Relaxed surfaces of TcLa23O48 (Pm)

Miller indices refer to the conventional cell with roughly a = 8.8 Å, b = 12.3 Å, c = 10.2 Å, beta = 91.0°. A slab's termination, or an adsorbate's site, needn't be the most stable one. Unless it was free, the lattice is the bulk crystal's, which may come from another functional.

A (011) slab (46 La, 96 O and 2 Tc atoms, net moment 4 μB), relaxed in r2SCAN with the first 75 atoms held:
144
Lattice="8.8651 0 0 -0.1772 15.9521 0 0 0 32.063" pbc="T T F"
La 8.53 0.143 12.117
O 8.787 2.846 12.198
O 2.161 5.503 12.203
O 8.576 13.728 12.478
O 2.17 0.51 12.598
La 2.422 3.141 12.555
O 6.525 5.938 12.7
La 6.256 3.337 12.792
O -0.073 8.67 12.838
O 6.516 0.949 13.104
La 0.15 6.347 13.245
O 8.742 3.789 13.34
O 4.277 9.144 13.4
La 4.014 6.529 13.451
O 6.517 11.864 13.46
O 4.251 4.196 13.833
O 6.508 6.825 13.906
La 6.783 9.483 13.865
O 2.007 12.341 14.038
La 1.747 9.72 14.097
O 4.268 15.077 14.118
O 2.002 7.334 14.507
La 4.522 12.718 14.495
O 4.269 10.069 14.557
La 8.334 12.91 14.727
O 8.615 15.562 14.715
O 2.161 2.348 14.807
O 8.576 10.547 15.104
La 2.261 15.935 15.144
O 1.977 13.285 15.181
O 6.525 2.754 15.328
La 6.26 0.162 15.374
O 8.571 5.697 15.652
La 0.15 3.211 15.833
O 6.343 13.755 15.75
O 8.766 0.561 15.854
La 4.014 3.379 16.052
O 6.575 8.455 16.076
O 4.695 6.145 16.194
Tc 6.737 6.257 16.329
O 4.259 1.027 16.411
O 6.508 3.769 16.428
O 2.041 9.25 16.638
O 4.268 11.902 16.739
La 1.664 6.638 16.791
O 2.002 4.263 17.041
La 4.555 9.503 17.112
O 4.1 7.004 17.235
O 8.615 12.396 17.329
La 8.353 9.744 17.36
O 2.006 15.113 17.395
O 1.992 10.147 17.811
La 2.261 12.747 17.776
O -0.043 7.59 17.944
O 8.792 2.372 18.038
La 6.083 12.939 17.995
O 6.358 15.577 17.957
O 6.339 10.561 18.339
O 6.575 5.592 18.44
La 0.001 15.95 18.41
O 8.589 13.334 18.478
O 4.277 2.834 18.61
La 4.008 0.198 18.652
La 6.783 3.226 19.03
O 4.082 13.793 19.041
O 6.516 0.57 19.102
La 1.747 3.409 19.307
O 2.041 5.993 19.327
O 4.247 8.778 19.384
O 1.999 1.048 19.682
O 4.269 3.794 19.736
La 4.555 6.41 19.665
La 8.353 6.609 19.949
O 8.61 9.311 20.029
O 1.984 11.968 20.034
O 5.538 15.422 7.466
O 8.389 15.44 7.96
La -0.057 13.008 8.167
O 2.124 2.953 8.62
Tc 6.688 15.629 8.665
O 6.891 1.569 8.758
O 6.858 13.56 8.91
La 2.01 0.222 9.053
O 4.486 5.415 9.093
O 1.636 13.846 9.255
La 4.673 2.952 9.367
O 4.1 0.687 9.547
O 8.771 5.885 9.457
La 8.601 3.224 9.61
O 2.218 8.605 9.692
La 2.469 6.259 9.946
O 2.208 3.608 9.952
O 6.499 9.078 10.052
O -0.106 11.735 10.069
La 6.234 6.392 10.173
O 0.432 1.24 10.275
O 6.581 4.066 10.5
La 0.2 9.389 10.6
O 6.543 15.44 10.552
O 8.75 6.771 10.653
La 3.981 9.619 10.863
O 4.277 12.101 10.976
La 6.726 12.621 11.171
O 4.297 7.324 11.253
O 6.517 9.961 11.254
La 1.769 12.864 11.443
O 2.014 15.428 11.543
O 4.456 2.429 11.624
La 4.647 0.019 11.813
O 1.958 10.494 11.84
O 4.303 13.298 11.841
O 8.546 4.212 20.207
O 1.998 6.97 20.427
La 2.224 9.613 20.505
O 6.344 12.51 20.593
O 8.587 15.152 20.589
O 6.346 7.296 20.835
La 6.115 9.764 20.832
O 8.561 10.387 21.033
La 0.007 12.847 21.044
O 6.483 2.362 21.16
O 4.107 15.723 21.212
La 3.799 13.047 21.286
La 6.807 0.101 21.655
O 2.019 2.905 21.784
O 4.037 10.742 21.789
O 6.356 13.426 21.768
La 1.718 0.254 21.931
O 4.242 5.547 21.852
O 1.782 13.874 22.185
La 4.536 3.241 22.265
O 8.598 6.055 22.376
O 4.307 0.59 22.454
La 8.35 3.498 22.581
O 2.242 8.638 22.602
O 8.563 1.097 22.77
O 2.05 3.71 23.028
La 2.243 6.362 22.961
O 5.94 8.989 23.055
La 6.111 6.568 23.169
O 6.264 4.175 23.366
O 8.74 5.821 23.821
La 3.957 9.439 23.827
O 4.034 7.215 24.222

A (010) slab (23 La, 48 O and 1 Tc atoms, net moment 2 μB), relaxed in r2SCAN with the first 35 atoms held:
72
Lattice="8.8651 0 0 -0.1772 10.1554 0 0 0 28.0725" pbc="T T F"
La 4.732 2.343 11.937
O 6.508 8.321 11.913
O 2.002 9.108 11.922
O 2.218 1.816 12.043
La 8.53 2.688 11.965
O 2.17 3.292 11.988
O 6.516 3.963 11.972
O 2.161 6.166 11.977
O 6.525 6.826 11.996
La 0.15 7.507 11.965
La 4.014 7.782 11.974
La 1.924 0.156 14.024
O 4.446 0.733 14
O 8.753 1.459 14.02
O 4.445 3.582 14.024
O -0.073 4.352 14.03
La 2.438 4.92 14.016
La 6.26 5.211 14.024
O -0.099 5.835 14.022
O 4.259 6.562 14.017
O -0.073 8.672 14.015
O 4.277 9.408 14.023
La 6.783 9.981 13.988
O 6.694 1.03 16.083
O 2.184 1.779 16.083
La 4.699 2.371 16.083
La 8.511 2.673 16.083
O 2.154 3.262 16.083
O 6.52 4 16.083
O 2.184 6.133 16.083
O 6.535 6.862 16.083
La 0.178 7.448 16.083
La 4.008 7.763 16.083
O 6.516 8.346 16.083
O 1.999 9.098 16.083
O 2.198 1.749 7.749
O 6.536 3.793 8.046
La 8.577 2.77 8.103
O 2.288 3.201 8.067
La 4.744 2.235 8.286
O 6.954 1.023 8.678
O 5.76 8.593 9.377
O -0.085 5.959 9.829
La 6.221 5.332 9.882
La 1.98 0.346 9.978
O 4.246 0.859 10.031
O 0.378 1.912 9.987
O 4.466 3.673 10.006
O -0.073 4.481 9.986
La 2.437 4.932 9.989
Tc 6.751 9.842 10.021
O 4.142 6.413 10.065
O 8.515 9.232 10.139
O 6.78 0.818 11.697
O 8.752 1.323 18.041
O 4.461 3.729 18.039
La 1.912 0.15 18.137
La 2.441 4.904 18.126
La 6.246 5.202 18.092
O 8.76 5.866 18.074
O 4.264 6.577 18.115
O -0.084 8.629 18.119
O 4.283 9.339 18.081
La 6.796 10.001 18.094
O 4.481 0.66 18.241
O 8.738 4.389 18.232
La 0.224 7.432 20.026
La 3.954 7.77 20.026
O 2.199 6.21 20.069
O 6.518 6.859 20.092
O 6.529 8.35 20.122
O 1.979 8.993 20.073

A (021) slab (46 La, 96 O and 2 Tc atoms, net moment 4 μB), relaxed in r2SCAN with the first 60 atoms held:
144
Lattice="8.8651 0 0 -0.3543 23.7459 0 0 0 27.2355" pbc="T T F"
O 2.002 13.133 11.517
La 4.699 5.215 11.585
O -0.099 9.246 11.617
O 4.454 1.48 11.731
La 8.511 5.473 11.741
O 1.984 21.393 11.801
O 2.154 5.976 12.046
O 4.259 9.869 11.989
La 6.96 1.953 12.058
O 6.348 21.968 12.127
La 1.924 2.254 12.199
O 4.247 18.168 12.239
O 6.52 6.608 12.429
O 6.575 14.848 12.399
O 4.446 2.734 12.518
La -0.027 22.534 12.507
La 3.837 22.774 12.641
O -0.255 18.884 12.673
O 8.753 3.366 12.877
La 2.245 19.28 12.913
O 6.331 23.203 12.973
O -0.073 11.675 13.081
O 2.041 15.519 13.104
La 6.079 19.543 13.072
La 4.555 16.025 13.286
O 2.179 0.136 13.373
O -0.3 20.15 13.44
O 2.184 8.432 13.534
O 4.277 12.3 13.469
La 8.353 16.306 13.488
La 6.783 12.809 13.736
O 1.992 16.81 13.821
O 4.074 20.698 13.772
O 6.535 9.056 13.912
La 1.747 13.073 13.938
O 4.445 5.184 13.973
La 0.178 9.557 14.215
O 4.269 13.579 14.216
O 6.339 17.392 14.154
O -0.073 5.846 14.367
La 4.008 9.826 14.378
O 6.752 1.712 14.484
O 8.576 14.19 14.61
La 2.438 6.324 14.673
O 6.516 10.326 14.681
O 2.218 2.647 14.753
La 6.26 6.578 14.817
O 8.394 22.714 14.993
La 4.732 3.043 15.116
O -0.099 7.11 15.143
O 1.999 10.969 15.07
La 8.53 3.353 15.271
O 1.984 19.274 15.3
O 4.518 23.316 15.357
Tc 6.56 23.466 15.448
O 4.259 7.729 15.523
O 2.17 3.881 15.564
O 4.268 16.003 15.713
O 6.348 19.829 15.659
La 1.841 0.232 15.759
O 4.23 3.334 7.846
O 0.108 2.851 7.945
O 2.056 23.488 8.445
O 6.668 0.33 8.593
La 7.03 3.892 8.643
La 1.856 4.165 8.745
O 4.301 20.237 8.931
La 0.373 0.748 8.961
O -0.265 20.787 9.115
La 4.178 1.162 9.165
O 4.471 3.811 9.228
O 1.955 17.678 9.338
O 8.758 5.219 9.355
La 2.305 21.384 9.424
O 6.694 1.519 9.483
O 6.612 16.575 9.631
La 6.038 21.556 9.616
O 5.478 13.686 9.711
O 2.11 2.217 9.851
O -0.303 22.042 9.91
La 4.471 18.012 9.954
O 6.436 10.905 10.09
La 8.409 18.392 10.067
O 2.187 10.65 10.158
O 8.217 14.097 10.288
O 1.999 18.801 10.315
O 4.141 22.78 10.295
Tc 6.523 14.896 10.443
O 4.434 7.336 10.583
La 1.809 15.305 10.642
O 6.397 19.428 10.693
O -0.098 8.001 10.806
La 0.101 11.668 10.753
La 4.052 11.866 10.849
O 6.733 4.024 10.922
O 4.067 15.774 10.872
La 2.441 8.492 11.128
O 2.195 4.704 11.271
La 6.265 8.739 11.339
O 0.09 0.816 11.351
O 0.131 16.685 11.359
O 6.556 11.388 11.477
O 6.548 4.471 15.92
La 0.023 20.41 15.981
O 6.495 12.775 16.054
O -0.219 16.811 16.068
La 3.857 20.709 16.116
La 2.311 17.209 16.39
O 6.415 21.146 16.383
O 2.036 13.54 16.492
O 3.715 1.244 16.617
O -0.11 9.583 16.559
La 6.075 17.391 16.578
O 1.765 21.743 16.595
O 0.264 1.647 16.683
La 4.55 13.946 16.801
O 4.299 10.35 16.947
O 2.152 6.426 17.015
La 8.349 14.184 17
O -0.198 17.993 16.978
O 4.069 18.527 17.107
O 6.943 0.09 17.168
La 6.807 10.735 17.227
O 6.569 7.144 17.37
La 1.735 10.987 17.445
O 2.035 14.746 17.366
O 6.329 15.257 17.543
O 4.493 3.506 17.565
La 0.202 7.555 17.708
O 4.315 11.547 17.829
O -0.042 4.094 17.905
La 4.008 7.841 17.906
O 8.557 12.087 17.962
La 2.488 4.481 18.21
O 6.583 8.329 18.269
La 6.27 4.696 18.364
O 1.952 8.914 18.438
La 4.469 1.411 18.571
La 8.68 1.74 18.807
O -0.026 5.214 18.884
O 4.251 5.847 18.978
O 6.565 2.465 19.224
O 2.22 2.343 19.321
O 2.104 0.88 19.407
